Relaxed point defects in Ag2CdGeTe3Se (Cm)

Each is one defect in a periodic cell, named by the atoms that it adds and removes. Nearby atoms may have rearranged, and its site needn't be the most stable one. Unless it was free, the lattice is the bulk crystal's, which may come from another functional.

Sb in place of one Te atom (Ag12Cd6Ge6SbSe6Te17, charge +1), loosely relaxed in r2SCAN+rVV10:
48
Lattice="-4.2892 -8.8463 6.2321 4.2892 -8.8463 -6.2321 8.7866 -4.4231 6.2556" pbc="T T T"
Se 4.098 -8.813 -4.604
Sb 1.712 -6.585 -1.835
Te 6.458 -11.152 -1.563
Te 2.037 -10.857 -1.617
Ag 4.192 -11.297 0.018
Ag 8.679 -10.944 0.021
Ag 4.217 -15.381 0.083
Ag 3.656 -6.614 0.161
Ag 0.541 -6.813 0.617
Te 8.919 -13.384 1.267
Te 0.258 -13.154 1.386
Te 4.694 -8.943 1.438
Se 8.709 -8.728 1.409
Te 4.549 -17.724 1.476
Te 0.253 -4.277 1.542
Se 4.263 -4.475 1.591
Se 4.237 -13.306 1.689
Se 0.012 -9.021 1.736
Ge 6.88 -8.831 2.931
Ge 6.69 -17.735 2.987
Cd 6.645 -13.347 2.956
Ge 10.873 -13.256 2.992
Cd 2.143 -17.644 3.059
Ge 2.265 -13.223 3.072
Ge -1.972 -8.851 3.103
Cd 2.364 -8.842 3.111
Ge 2.373 -4.354 3.088
Te 6.632 -6.799 4.533
Te 6.577 -19.813 4.552
Te 6.369 -15.657 4.567
Te 1.696 -15.281 4.635
Te 7.368 -10.973 4.56
Te -2.211 -6.76 4.626
Te 2.131 -6.455 4.618
Te 2.549 -11.195 4.715
Te -2.013 -10.887 4.713
Ag 3.988 -15.587 6.013
Ag 8.53 -15.273 6.141
Ag 4.369 -6.907 6.091
Ag 8.75 -6.428 6.23
Ag 8.653 -19.984 6.347
Ag 0.264 -11.222 6.257
Ag 4.868 -11.016 6.266
Te 4.84 -13.389 7.624
Se 4.374 -8.884 7.789
Cd 2.389 -13.283 9.138
Cd 6.65 -17.47 9.154
Cd 6.61 -8.816 9.316

Sb in place of one Te atom (Ag24Cd12Ge12SbSe12Te35, charge -1), relaxed in r2SCAN+rVV10:
96
Lattice="-0.0694 13.2694 -6.24 -8.5783 0 12.4643 8.856 0 12.4956" pbc="T T T"
Te 2.126 10.95 -1.662
Te -2.217 11.197 -1.655
Ag -0.08 2.058 0.025
Ag -0.093 6.765 0.023
Ag -0.069 10.927 0.016
Te 0.302 4.416 1.412
Se -0.033 0.004 1.627
Se -0.032 8.843 1.581
Se -4.403 13.259 1.609
Ge -1.986 0 3.005
Cd -2.07 4.422 2.988
Ge 2.365 4.425 3.044
Ge -1.966 8.86 3.021
Cd 2.287 8.851 2.997
Te -2.15 2.074 4.585
Te 2.202 2.333 4.579
Te 2.196 6.51 4.603
Te -2.154 6.768 4.582
Te -2.213 10.902 4.634
Te 6.564 10.932 4.607
Te -6.511 11.178 4.575
Te 2.183 11.201 4.597
Ag 4.359 2.063 6.223
Ag -4.381 6.734 6.238
Ag -4.36 2.055 6.256
Ag 0.002 2.341 6.254
Ag -0.02 6.511 6.261
Ag 4.343 6.763 6.269
Ag -4.41 10.903 6.333
Ag 4.335 10.921 6.256
Ag -0.045 11.222 6.258
Te -3.98 4.402 7.648
Te 0.366 8.863 7.644
Te 0.333 0 7.679
Te 4.72 4.405 7.65
Te 4.72 13.267 7.655
Se 4.363 0.004 7.832
Se 0.038 4.429 7.815
Se -4.353 8.79 7.842
Se 4.376 8.846 7.841
Se 0.038 13.265 7.864
Cd -6.364 4.419 9.213
Cd 2.353 4.421 9.23
Cd -2.014 8.883 9.245
Cd 6.716 8.853 9.237
Cd 2.344 13.268 9.228
Ge -6.283 -0.001 9.261
Cd -2.021 0.002 9.309
Ge 2.429 0.005 9.262
Ge -1.894 4.413 9.258
Ge 6.786 4.427 9.267
Ge 2.432 8.848 9.261
Ge -6.286 8.855 9.266
Te -6.44 2.086 10.826
Te 2.249 2.079 10.84
Te 6.635 2.349 10.841
Te -2.088 6.51 10.814
Te 6.623 6.505 10.841
Te -6.459 6.767 10.818
Te 2.269 6.77 10.833
Te 2.285 10.92 10.84
Te -2.059 11.227 10.813
Te -2.137 2.374 10.87
Ag -4.291 11.216 12.439
Ag 0.022 2.042 12.503
Ag 4.406 2.345 12.493
Ag -4.309 6.547 12.474
Ag 4.408 6.496 12.508
Ag 0.044 6.76 12.497
Ag 0.059 10.923 12.494
Ag 4.426 11.193 12.513
Ag -4.328 2.387 12.576
Sb -3.907 0.008 13.692
Te 0.429 4.406 13.881
Te 4.809 8.84 13.9
Te -3.928 8.884 13.881
Te 0.438 13.268 13.887
Se 4.445 4.416 14.082
Se -4.281 4.494 14.084
Se 0.07 8.841 14.067
Cd -6.14 0.006 15.338
Ge -1.945 0.002 15.398
Cd -1.947 4.387 15.486
Ge 2.498 4.417 15.497
Cd 2.415 8.846 15.455
Ge -1.864 8.85 15.496
Te -1.992 2.05 17.057
Te 2.355 2.348 17.078
Te 2.333 6.499 17.064
Te -2.019 6.768 17.06
Ag 0.127 2.347 18.734
Ag 0.117 6.501 18.738
Ag 0.13 11.218 18.746
Te 0.51 8.853 20.126
Se 0.148 4.424 20.313
Cd -1.878 0.003 21.693

Sb in place of one Te atom (Ag24Cd12Ge12SbSe12Te35, atomic moments summing to 0.6 μB), relaxed in r2SCAN+rVV10:
96
Lattice="-0.0694 13.2694 -6.24 -8.5783 0 12.4643 8.856 0 12.4956" pbc="T T T"
Se -0.122 13.266 -4.602
Ge -2.072 13.268 -3.219
Te 2.116 10.956 -1.645
Te -2.228 11.193 -1.649
Ag -0.087 6.766 0.02
Ag -0.087 10.918 0.026
Ag -0.123 2.056 0.054
Te 0.299 4.415 1.41
Te 0.282 13.264 1.422
Se -0.052 8.838 1.595
Se 4.297 13.261 1.599
Cd -2.075 4.416 2.993
Ge 2.349 4.398 3.049
Ge -1.988 8.841 3.021
Cd 2.279 8.844 3
Ge 2.362 13.266 3.026
Te -2.16 2.074 4.595
Te 2.188 2.319 4.601
Te 2.2 6.491 4.601
Te -2.156 6.764 4.594
Te -2.155 10.916 4.606
Te 6.548 10.92 4.604
Te -6.573 11.202 4.572
Te 2.196 11.19 4.597
Ag 4.352 2.061 6.243
Ag -4.417 10.859 6.195
Ag -4.375 2.08 6.26
Ag -0.019 2.344 6.267
Ag -0.015 6.491 6.264
Ag -4.369 6.814 6.276
Ag 4.335 6.762 6.279
Ag 4.335 10.918 6.273
Ag -0.012 11.202 6.276
Sb -4.024 13.262 7.455
Te -3.998 4.44 7.643
Te 4.721 4.403 7.652
Te 0.375 8.839 7.651
Te 4.717 13.266 7.66
Se -4.342 0.001 7.832
Se 0.018 4.42 7.84
Se 4.377 8.841 7.849
Se -4.331 8.886 7.867
Se 0.034 13.26 7.86
Ge -6.295 0.002 9.233
Cd -6.376 4.439 9.218
Cd 2.355 4.418 9.239
Cd 6.712 8.849 9.247
Ge -2.005 13.259 9.16
Cd 2.352 13.268 9.241
Cd -2.016 -0.001 9.252
Ge -1.922 4.427 9.262
Ge 6.785 4.418 9.273
Ge 2.439 8.842 9.272
Ge -6.294 8.872 9.274
Cd -1.975 8.863 9.268
Te -6.503 2.075 10.811
Te 2.261 2.073 10.84
Te 6.618 2.344 10.847
Te -2.083 2.351 10.849
Te -2.097 6.499 10.84
Te 6.628 6.497 10.845
Te -6.436 6.78 10.833
Te 2.269 6.765 10.841
Te 2.271 10.916 10.844
Te -2.093 11.222 10.814
Ag -4.348 2.399 12.44
Ag 0.059 2.05 12.522
Ag 4.401 2.346 12.511
Ag -4.307 6.453 12.524
Ag 4.41 6.493 12.51
Ag 0.049 6.767 12.505
Ag 0.04 10.917 12.482
Ag -4.311 11.186 12.479
Ag 4.413 11.194 12.509
Te 0.446 4.417 13.891
Te -3.931 8.83 13.876
Te 4.795 8.844 13.902
Te 0.423 13.264 13.875
Se -4.265 4.378 14.106
Se 4.447 4.42 14.089
Se 0.075 8.849 14.074
Cd -6.186 0.007 15.374
Cd -1.907 4.404 15.505
Ge 2.511 4.425 15.513
Ge -1.862 8.84 15.498
Cd 2.415 8.835 15.468
Te -2.018 2.037 17.044
Te 2.341 2.351 17.082
Te 2.344 6.503 17.09
Te -2.025 6.769 17.075
Ag 0.111 2.345 18.725
Ag 0.117 6.491 18.744
Ag 0.083 11.204 18.776
Te 0.511 8.841 20.131
Se 0.145 4.413 20.316
Cd -1.882 -0.001 21.706

One interstitial H atom (Ag12Cd6Ge6HSe6Te18, charge +1), loosely relaxed in r2SCAN+rVV10:
49
Lattice="-4.2892 -8.8463 6.2321 4.2892 -8.8463 -6.2321 8.7866 -4.4231 6.2556" pbc="T T T"
Se 4.279 -9.012 -4.416
Ge 2.15 -8.869 -3.063
Te 6.484 -11.248 -1.567
Te 2.089 -10.992 -1.598
Te 2.053 -6.792 -1.533
Ag 4.244 -11.156 0.048
Ag 8.613 -10.918 0.127
Ag 4.219 -6.497 0.093
Ag 4.413 -15.328 0.159
H -0.142 -16.48 1.179
Te 4.68 -17.716 1.43
Te 4.651 -8.842 1.448
Te 0.335 -4.306 1.397
Te 0.228 -13.333 1.537
Te 8.994 -13.281 1.461
Se -0.064 -8.885 1.549
Se 4.303 -13.229 1.627
Se 8.653 -8.821 1.638
Se 4.322 -4.409 1.618
Ge 6.733 -17.7 3.045
Ge -1.995 -8.878 2.976
Cd 2.242 -8.869 2.986
Ge 2.385 -4.434 3.037
Ge 2.376 -13.298 3.061
Cd 6.609 -13.266 3.065
Ge 6.711 -8.861 3.062
Cd 10.901 -8.875 3.113
Cd 2.488 -17.705 3.198
Te -1.908 -6.794 4.534
Te 6.477 -19.785 4.601
Te 6.535 -15.641 4.62
Te 2.179 -11.213 4.59
Te -2.128 -10.899 4.598
Te 6.547 -10.913 4.643
Te 6.496 -6.789 4.62
Te 2.212 -6.515 4.577
Te 2.148 -15.336 4.664
Ag 8.863 -19.553 5.779
Ag 8.693 -6.406 6.15
Ag 4.325 -15.608 6.279
Ag 8.658 -15.457 6.329
Ag 0.001 -11.206 6.273
Ag 4.31 -10.923 6.261
Ag 4.305 -6.775 6.313
Ag 8.625 -11.118 6.41
Te 4.705 -13.26 7.661
Se 4.38 -8.867 7.85
Cd 6.727 -8.866 9.194
Cd 2.355 -13.305 9.254

One interstitial H atom (Ag12Cd6Ge6HSe6Te18, charge -1), loosely relaxed in r2SCAN+rVV10:
49
Lattice="-4.2892 -8.8463 6.2321 4.2892 -8.8463 -6.2321 8.7866 -4.4231 6.2556" pbc="T T T"
Se 4.265 -8.84 -4.656
Ge 2.355 -8.853 -3.201
Te 6.532 -11.116 -1.784
Te 2.025 -10.916 -1.619
Te 2.067 -6.796 -1.632
Ag 4.269 -15.432 -0.165
Ag 4.283 -11.096 -0.171
Ag 8.604 -10.934 0.021
Ag 4.173 -6.564 0.1
H 6.332 -13.269 0.249
Se 5.084 -13.266 1.095
Te 4.633 -17.629 1.417
Te 4.611 -8.908 1.437
Te 0.249 -4.417 1.409
Te 0.221 -13.285 1.523
Te 9.091 -13.256 1.452
Se 4.272 -4.416 1.539
Se -0.084 -8.859 1.607
Se 8.623 -8.851 1.608
Ge 2.587 -13.295 2.878
Ge 6.701 -17.654 3.021
Cd 2.287 -17.521 3.01
Cd 2.247 -9.03 3.024
Ge 6.686 -8.873 3.027
Ge -2.036 -8.847 3.022
Ge 2.355 -4.417 2.982
Cd 6.799 -13.253 3.142
Te 2.224 -6.571 4.44
Te 6.521 -19.759 4.55
Te 6.49 -15.621 4.639
Te 2.049 -15.278 4.625
Te 2.082 -11.291 4.624
Te -2.232 -10.898 4.613
Te -2.266 -6.766 4.593
Te 6.505 -6.765 4.554
Te 6.48 -10.896 4.666
Ag 4.202 -15.632 6.226
Ag 4.29 -6.719 6.246
Ag 8.603 -19.978 6.321
Ag 8.649 -11.21 6.304
Ag -0.092 -11.131 6.298
Ag 4.201 -10.913 6.281
Ag 8.612 -6.496 6.272
Ag 8.608 -15.418 6.366
Te 4.705 -13.279 7.627
Se 4.354 -8.806 7.824
Cd 2.307 -13.26 9.175
Cd 6.642 -17.687 9.273
Cd 6.67 -8.835 9.267

One interstitial H atom (Ag12Cd6Ge6HSe6Te18, atomic moments summing to 0.7 μB), loosely relaxed in r2SCAN+rVV10:
49
Lattice="-4.2892 -8.8463 6.2321 4.2892 -8.8463 -6.2321 8.7866 -4.4231 6.2556" pbc="T T T"
Se 4.429 -9.042 -4.51
Ge 2.177 -8.857 -3.101
Te 6.485 -11.197 -1.602
Te 2.078 -11.007 -1.55
Te 2.078 -6.73 -1.487
Ag 4.263 -11.168 0.046
Ag 4.422 -15.315 0.136
Ag 8.597 -10.945 0.142
Ag 4.252 -6.494 0.12
H -0.038 -16.516 1.117
Te 4.735 -17.701 1.416
Te 0.281 -4.298 1.431
Te 8.859 -13.308 1.458
Se -0.098 -8.882 1.526
Te 4.632 -8.851 1.454
Te 0.189 -13.346 1.568
Se 4.286 -13.24 1.638
Se 8.627 -8.824 1.622
Se 4.317 -4.392 1.638
Ge -2.003 -8.876 2.986
Cd 2.2 -8.859 2.954
Ge 2.358 -4.404 3.034
Cd 2.494 -17.675 3.114
Ge 6.758 -17.703 3.054
Ge 2.352 -13.302 3.054
Cd 6.573 -13.275 3.081
Ge 6.697 -8.867 3.065
Cd 10.846 -8.901 3.131
Te -1.916 -6.794 4.535
Te 2.212 -6.509 4.548
Te 6.472 -19.772 4.625
Te 6.544 -15.656 4.639
Te 2.182 -11.206 4.575
Te -2.095 -10.919 4.57
Te 6.499 -6.796 4.634
Te 2.164 -15.338 4.66
Te 6.556 -10.916 4.657
Ag 8.861 -19.539 5.793
Ag 8.73 -6.447 6.119
Ag 4.332 -15.59 6.289
Ag 8.666 -15.48 6.35
Ag 0.013 -11.203 6.282
Ag 4.307 -10.925 6.252
Ag 4.294 -6.801 6.31
Ag 8.655 -11.107 6.407
Te 4.685 -13.252 7.684
Se 4.4 -8.883 7.86
Cd 2.337 -13.297 9.287
Cd 6.71 -8.829 9.267

One interstitial Cu atom (Ag12Cd6CuGe6Se6Te18, charge -1), loosely relaxed in r2SCAN+rVV10:
49
Lattice="-4.2892 -8.8463 6.2321 4.2892 -8.8463 -6.2321 8.7866 -4.4231 6.2556" pbc="T T T"
Se 4.203 -8.889 -4.735
Ge 2.309 -8.858 -3.241
Te 6.447 -11.211 -1.669
Te 2.1 -10.92 -1.685
Te 2.159 -6.764 -1.719
Ag 0.101 -15.696 -0.116
Ag 4.328 -15.243 0.04
Ag 4.227 -11.179 0.003
Ag 8.58 -10.896 0.007
Ag 4.253 -6.56 0.022
Ag 0.059 -2.193 -0.013
Ag -0.055 -10.899 0.107
Te 0.341 -13.32 1.337
Te 4.822 -8.86 1.407
Se 0.547 -8.78 1.431
Te 0.133 -4.504 1.429
Te 4.626 -17.594 1.48
Te 8.954 -13.195 1.506
Se 4.055 -4.449 1.537
Se 4.336 -13.202 1.648
Se 8.753 -8.881 1.65
Cd 2.18 -17.707 2.951
Ge 2.347 -13.265 3.011
Cd -1.97 -13.228 2.992
Ge 2.186 -4.466 3.024
Cd 6.195 -4.308 3.041
Ge 6.674 -17.665 3.119
Cd 6.604 -13.245 3.137
Cd 2.557 -8.852 3.066
Ge 6.813 -8.875 3.068
Te 2.151 -15.369 4.534
Te -2.016 -10.839 4.46
Te -1.991 -6.893 4.516
Te 2.088 -11.197 4.577
Te 6.527 -6.775 4.636
Te 2.285 -6.494 4.645
Te 6.565 -19.728 4.705
Te 6.551 -15.595 4.722
Te 6.431 -10.892 4.716
Ag 8.696 -11.233 6.141
Ag 4.262 -15.669 6.275
Ag -0.051 -11.093 6.403
Ag 4.16 -10.955 6.369
Ag 4.36 -6.714 6.452
Te 4.167 -13.344 7.714
Se 4.314 -8.857 7.899
Ge 7.022 -13.234 8.77
Cd 6.614 -8.932 9.37
Cu 4.422 -14.449 10.014

One interstitial Cu atom (Ag12Cd6CuGe6Se6Te18, atomic moments summing to 0.7 μB), relaxed in r2SCAN+rVV10:
49
Lattice="-4.2892 -8.8463 6.2321 4.2892 -8.8463 -6.2321 8.7866 -4.4231 6.2556" pbc="T T T"
Se 4.242 -8.814 -4.629
Ge 2.283 -8.825 -3.225
Te 2.096 -10.921 -1.698
Te 6.429 -11.208 -1.635
Te 2.131 -6.763 -1.65
Ag 8.63 -10.86 -0.092
Ag 4.304 -15.352 -0.004
Ag 4.206 -11.22 0.018
Ag -0.038 -6.794 0.056
Ag 4.262 -6.527 0.059
Te 4.622 -17.686 1.421
Te 0.343 -13.273 1.389
Te 8.996 -13.147 1.425
Te 4.547 -8.886 1.396
Te 0.279 -4.433 1.405
Se 4.319 -13.288 1.583
Se -0.039 -8.877 1.606
Se 8.75 -8.823 1.604
Se 4.256 -4.41 1.564
Cu 8.099 -6.65 2.53
Cd 2.26 -17.694 3.026
Ge 6.717 -17.702 2.995
Cd -2.007 -13.292 2.971
Ge 2.388 -13.292 3.015
Cd 6.624 -13.291 2.999
Cd 2.26 -8.875 3.016
Ge -1.97 -8.85 3.026
Ge 2.34 -4.428 3.026
Ge 6.656 -8.962 3.082
Te 6.605 -19.735 4.602
Te 6.614 -15.638 4.553
Te 2.168 -15.341 4.607
Te 2.114 -11.236 4.588
Te -2.226 -10.927 4.571
Te -2.137 -6.767 4.566
Te 6.53 -6.709 4.63
Te 2.228 -6.504 4.589
Te 6.556 -11.106 4.721
Ag 4.395 -15.606 6.137
Ag 4.264 -10.907 6.182
Ag 8.75 -20.04 6.264
Ag 8.715 -15.352 6.277
Ag -0.092 -11.162 6.256
Ag 8.665 -6.483 6.339
Ag 4.284 -6.672 6.383
Te 4.706 -13.269 7.695
Se 4.36 -8.864 7.78
Cd 6.664 -8.844 9.206
Cd 2.205 -13.197 9.271

One interstitial Cu atom (Ag24Cd12CuGe12Se12Te36, charge +1), relaxed in r2SCAN+rVV10:
97
Lattice="-0.0694 13.2694 -6.24 -8.5783 0 12.4643 8.856 0 12.4956" pbc="T T T"
Se -0.119 13.246 -4.657
Te 2.117 10.933 -1.653
Te -2.207 11.203 -1.659
Ag -0.042 2.038 0.012
Ag -0.101 6.778 0.036
Ag -0.079 10.905 0.027
Te 0.313 4.411 1.383
Te 0.309 13.258 1.406
Se 4.238 13.255 1.542
Se -0.067 8.849 1.61
Ge -1.978 0.009 3.024
Cd -2.062 4.436 2.966
Ge 2.361 4.423 3.025
Cd 2.262 8.824 3.003
Ge -2 8.855 3.035
Te -6.455 11.228 4.5
Te -2.109 2.094 4.57
Te 2.187 2.356 4.597
Te 2.175 6.489 4.605
Te -2.155 6.773 4.586
Te -2.183 10.936 4.6
Te 6.436 10.878 4.625
Te 2.217 11.181 4.605
Ag -4.331 2.137 6.195
Ag -4.363 6.783 6.239
Ag -0.014 11.188 6.246
Ag 4.337 2.109 6.256
Ag -0.005 2.352 6.293
Ag -0.028 6.501 6.276
Ag 4.31 6.763 6.273
Ag -4.352 10.925 6.32
Ag 4.206 10.983 6.463
Te -3.982 4.441 7.647
Se -4.212 0.043 7.75
Te 4.711 4.426 7.68
Te 0.355 8.851 7.663
Se 0.014 4.43 7.847
Se -4.344 8.836 7.839
Se 0.014 13.249 7.844
Se 4.357 8.821 7.869
Ge -6.095 0.089 9.208
Cd -6.353 4.466 9.218
Cd -2.011 8.846 9.248
Ge -6.288 8.864 9.244
Cd 6.708 8.864 9.24
Cd -1.953 0.022 9.257
Ge 2.412 -0.001 9.286
Cd 6.459 0.124 9.295
Ge -1.919 4.428 9.269
Cd 2.331 4.436 9.256
Ge 6.785 4.462 9.281
Ge 2.412 8.841 9.29
Ge -1.925 13.254 9.261
Te -6.41 2.108 10.818
Te 2.258 2.076 10.849
Te -2.064 2.36 10.847
Te -2.101 6.497 10.84
Te -6.484 6.799 10.816
Te -2.064 11.194 10.849
Te 6.645 2.418 10.894
Te 6.614 6.528 10.854
Te 2.26 6.774 10.865
Te 2.285 10.926 10.851
Ag 0.058 2.068 12.542
Ag -4.28 2.379 12.5
Ag 4.396 2.408 12.494
Ag -4.336 6.469 12.464
Ag 4.405 6.481 12.525
Ag 0.037 6.77 12.509
Ag 0.081 10.93 12.518
Ag -4.299 11.145 12.459
Ag 4.439 11.195 12.497
Te -3.93 0.025 13.889
Te 4.792 0.081 13.93
Te 0.43 4.426 13.91
Te -3.951 8.811 13.87
Te 4.81 8.849 13.887
Te 0.488 13.247 14.007
Se -4.272 4.435 14.082
Se 4.422 4.429 14.126
Se 0.067 8.847 14.093
Cd 2.435 8.779 15.439
Cd -6.306 0.014 15.465
Cd 2.404 0.006 15.495
Cd -1.947 4.402 15.482
Ge 2.48 4.413 15.541
Ge -1.892 8.784 15.485
Cu -0.005 11.925 16.173
Te -2.023 2.056 17.074
Te 2.319 2.338 17.117
Te 2.329 6.495 17.102
Te -2.041 6.747 17.094
Ag 0.113 6.45 18.742
Ag 0.112 11.153 18.743
Ag 0.082 2.325 18.768
Te 0.502 8.818 20.114
Se 0.15 4.399 20.335

One interstitial Na atom (Ag12Cd6Ge6NaSe6Te18, charge +1), relaxed in r2SCAN+rVV10:
49
Lattice="-4.2892 -8.8463 6.2321 4.2892 -8.8463 -6.2321 8.7866 -4.4231 6.2556" pbc="T T T"
Se 4.23 -8.833 -4.694
Ge 2.278 -8.854 -3.25
Te 6.477 -11.195 -1.65
Te 2.135 -6.784 -1.698
Te 2.16 -10.89 -1.641
Ag 4.294 -11.199 0.04
Ag 4.244 -6.58 0.014
Ag 4.258 -15.326 0.073
Ag 8.606 -10.945 0.055
Ag -0.127 -2.271 0.189
Te 4.654 -17.678 1.435
Te 8.979 -13.286 1.434
Te 4.656 -8.863 1.447
Te 0.307 -13.087 1.454
Te 0.226 -4.584 1.484
Se 4.137 -4.434 1.477
Se 4.311 -13.255 1.622
Se 0.024 -8.845 1.578
Se 8.661 -8.843 1.587
Cd 6.348 -4.428 2.858
Cd 2.267 -17.69 2.99
Ge 6.724 -17.693 3.033
Cd 6.621 -13.276 3.049
Ge 6.739 -8.862 3.029
Ge -1.894 -8.846 2.99
Ge 2.378 -13.27 3.053
Cd 2.314 -8.865 3.059
Ge 2.308 -4.446 3.058
Te 6.527 -19.787 4.598
Te 6.483 -15.645 4.617
Te 2.164 -15.352 4.593
Te 2.184 -11.214 4.636
Te -2.183 -10.931 4.589
Te 6.511 -10.908 4.621
Te -2.162 -6.781 4.628
Te 6.548 -6.762 4.589
Te 2.173 -6.508 4.63
Ag 8.671 -15.242 6.146
Ag 8.704 -11.265 6.172
Ag 4.275 -15.575 6.307
Ag -0.043 -11.128 6.255
Ag 4.311 -10.937 6.311
Ag 4.339 -6.771 6.265
Ag 8.645 -19.817 6.433
Te 4.713 -13.257 7.719
Se 4.369 -8.84 7.844
Cd 6.684 -17.702 9.223
Cd 6.636 -8.834 9.301
Na 4.345 -13.266 10.959

One interstitial Na atom (Ag12Cd6Ge6NaSe6Te18, charge -1), loosely relaxed in r2SCAN+rVV10:
49
Lattice="-4.2892 -8.8463 6.2321 4.2892 -8.8463 -6.2321 8.7866 -4.4231 6.2556" pbc="T T T"
Se 4.17 -8.855 -4.817
Ge 2.279 -8.863 -3.285
Te 2.213 -6.791 -1.753
Te 6.506 -11.192 -1.7
Te 2.208 -10.912 -1.711
Ag 4.333 -11.146 0.011
Ag 8.644 -10.956 0.019
Ag 4.315 -6.562 -0.023
Ag 0.054 -15.384 0.121
Ag 0.028 -2.333 0.126
Ag 4.325 -15.296 0.157
Se 0.494 -8.784 1.407
Te 4.804 -8.826 1.428
Te 4.634 -17.684 1.465
Te 8.914 -13.267 1.492
Te 0.266 -13.073 1.462
Te 0.068 -4.615 1.524
Se 3.961 -4.466 1.481
Se 4.316 -13.179 1.636
Se 8.727 -8.881 1.595
Ge -1.754 -8.858 2.651
Cd 2.154 -17.696 2.89
Cd 6.15 -4.432 2.854
Ge 2.348 -13.215 3.03
Cd 2.499 -8.84 3.032
Ge 6.687 -17.702 3.081
Cd 6.568 -13.256 3.136
Cd -2.095 -13.21 3.054
Ge 6.822 -8.841 3.053
Ge 2.156 -4.488 3.052
Te 2.189 -15.359 4.492
Te 6.589 -19.804 4.635
Te 2.226 -11.162 4.604
Te -2.086 -10.934 4.618
Te 6.599 -6.76 4.624
Te 6.528 -15.639 4.687
Te 6.497 -10.87 4.681
Te -2.031 -6.817 4.66
Te 2.22 -6.516 4.666
Ag 8.766 -11.231 6.083
Ag 8.771 -15.23 6.166
Ag 4.274 -15.626 6.284
Ag 0.037 -11.14 6.289
Ag 4.404 -6.739 6.292
Ag 4.31 -10.99 6.409
Te 4.247 -13.339 7.722
Se 4.308 -8.828 7.849
Cd 6.511 -8.941 9.392
Na 4.484 -13.279 10.78

One interstitial Na atom (Ag12Cd6Ge6NaSe6Te18, atomic moments summing to 0.7 μB), relaxed in r2SCAN+rVV10:
49
Lattice="-4.2892 -8.8463 6.2321 4.2892 -8.8463 -6.2321 8.7866 -4.4231 6.2556" pbc="T T T"
Se 4.207 -8.851 -4.742
Ge 2.281 -8.863 -3.262
Te 6.507 -11.189 -1.672
Te 2.207 -10.912 -1.679
Te 2.189 -6.791 -1.72
Ag 4.333 -11.177 0.026
Ag 8.646 -10.953 0.028
Ag 4.297 -6.559 -0.005
Ag -0.039 -15.412 0.14
Ag 4.32 -15.311 0.101
Ag -0.058 -2.294 0.143
Te 4.641 -17.676 1.443
Te 4.697 -8.844 1.431
Te 8.954 -13.275 1.457
Te 0.275 -13.099 1.464
Se 0.167 -8.826 1.467
Te 0.19 -4.591 1.503
Se 4.119 -4.437 1.482
Se 4.317 -13.222 1.626
Se 8.674 -8.862 1.581
Cd 6.34 -4.429 2.844
Ge -1.822 -8.854 2.914
Cd 2.215 -17.684 2.953
Ge 6.715 -17.695 3.04
Ge 2.364 -13.244 3.037
Ge 6.757 -8.853 3.028
Cd 2.335 -8.845 3.007
Ge 2.283 -4.452 3.046
Cd 6.597 -13.262 3.085
Te 6.575 -19.798 4.6
Te 6.529 -15.644 4.635
Te 2.197 -15.35 4.556
Te 2.208 -11.178 4.601
Te -2.14 -10.994 4.613
Te 6.514 -10.885 4.64
Te 6.574 -6.757 4.59
Te 2.21 -6.509 4.625
Te -2.096 -6.735 4.652
Ag 8.753 -15.281 6.141
Ag 8.751 -11.224 6.118
Ag 4.306 -15.607 6.284
Ag 0.011 -11.13 6.258
Ag 4.31 -10.958 6.334
Ag 4.376 -6.75 6.269
Te 4.584 -13.29 7.704
Se 4.348 -8.836 7.828
Cd 6.671 -17.694 9.253
Cd 6.593 -8.867 9.314
Na 4.442 -13.276 10.876

One interstitial F atom (Ag12Cd6FGe6Se6Te18, charge -1), loosely relaxed in r2SCAN+rVV10:
49
Lattice="-4.2892 -8.8463 6.2321 4.2892 -8.8463 -6.2321 8.7866 -4.4231 6.2556" pbc="T T T"
Se 4.202 -8.839 -4.655
Ge 2.245 -8.845 -3.233
Te 2.037 -10.924 -1.675
Te 6.345 -11.133 -1.627
Te 2.03 -6.801 -1.635
Ag 4.236 -6.551 -0.088
Ag 8.478 -10.863 0.042
Ag 4.14 -15.377 0.086
Ag 4.127 -11.151 0.058
Te 4.673 -17.715 1.437
Te 0.26 -13.27 1.448
Te 9.011 -13.279 1.356
Te 4.673 -8.823 1.434
Se 4.371 -4.447 1.43
Se 4.289 -13.255 1.586
Se -0.079 -8.845 1.586
Se 8.677 -8.83 1.646
Te 0.488 -4.424 1.559
Cd -1.938 -4.424 2.941
Cd 2.256 -17.697 2.967
Ge 2.359 -13.263 3.027
Cd 6.667 -13.251 2.951
Ge -2.006 -8.852 3.039
Cd 2.27 -8.84 2.973
Ge 6.759 -17.676 3.055
Cd -2.095 -13.253 3.072
Ge 6.739 -8.859 3.074
Cd 6.507 -4.428 3.071
Ge 2.809 -4.437 3.283
F 4.377 -4.426 4.392
Te 6.469 -19.697 4.632
Te 6.502 -15.576 4.575
Te 2.215 -15.347 4.576
Te 2.24 -11.187 4.584
Te 6.559 -10.953 4.609
Te -2.234 -10.894 4.646
Te -2.234 -6.762 4.575
Te 2.067 -6.573 4.626
Te 6.536 -6.834 4.653
Ag -0.005 -11.166 6.179
Ag 4.238 -6.865 6.24
Ag 8.62 -20.026 6.264
Ag 4.333 -15.586 6.319
Ag 8.623 -15.358 6.282
Ag 4.367 -10.931 6.313
Ag 8.65 -11.087 6.393
Ag 8.637 -6.607 6.397
Te 4.665 -13.263 7.75
Se 4.432 -8.854 7.893
